Relaxed crystal structures

Sr4MgFe3O12 (Im-3m), relaxed in r2SCAN:
{"group": "Im-3m", "cell": {"a": 7.665}, "sites": [["Sr", "8c", 0.25, 0.25, 0.25], ["Mg", "2a", 0, 0, 0], ["Fe", "6b", 0, 0.5, 0.5], ["O", "12d", 0.25, 0, 0.5], ["O", "12e", 0.2659, 0, 0]]}

CaLaFeTiO6 (Pc), relaxed in r2SCAN:
{"group": "Pc", "cell": {"a": 5.468, "b": 5.526, "c": 9.486, "beta": 125.19}, "sites": [["Ca", "2a", 0, 0.207, 0], ["La", "2a", 0.4853, 0.2807, 0.5007], ["Fe", "2a", 0.7399, 0.2508, 0.2497], ["Ti", "2a", 0.2421, 0.2498, 0.7516], ["O", "2a", 0.0662, 0.0319, 0.288], ["O", "2a", 0.4039, 0.465, 0.2073], ["O", "2a", 0.4831, 0.0367, 0.7126], ["O", "2a", 0.5678, 0.2654, 0.9963], ["O", "2a", 0.9235, 0.2302, 0.5034], ["O", "2a", 0.9963, 0.456, 0.7916]]}

CaLaFeTiO6 (P21), relaxed in r2SCAN:
{"group": "P2_1", "cell": {"a": 5.516, "b": 5.457, "c": 7.775, "beta": 90.08}, "sites": [["Ca", "2a", 0.7922, 0.993, 0.2419], ["La", "2a", 0.7203, 0.0091, 0.7628], ["Fe", "2a", 0.2505, 0.0019, -0.0007], ["Ti", "2a", 0.2487, 0.0094, 0.5027], ["O", "2a", 0.2314, 0.0693, 0.2582], ["O", "2a", 0.2647, 0.9189, 0.7419], ["O", "2a", 0.0323, 0.7198, 0.0341], ["O", "2a", 0.4615, 0.2905, 0.9583], ["O", "2a", 0.0328, 0.7144, 0.4604], ["O", "2a", 0.4612, 0.2853, 0.5422]]}
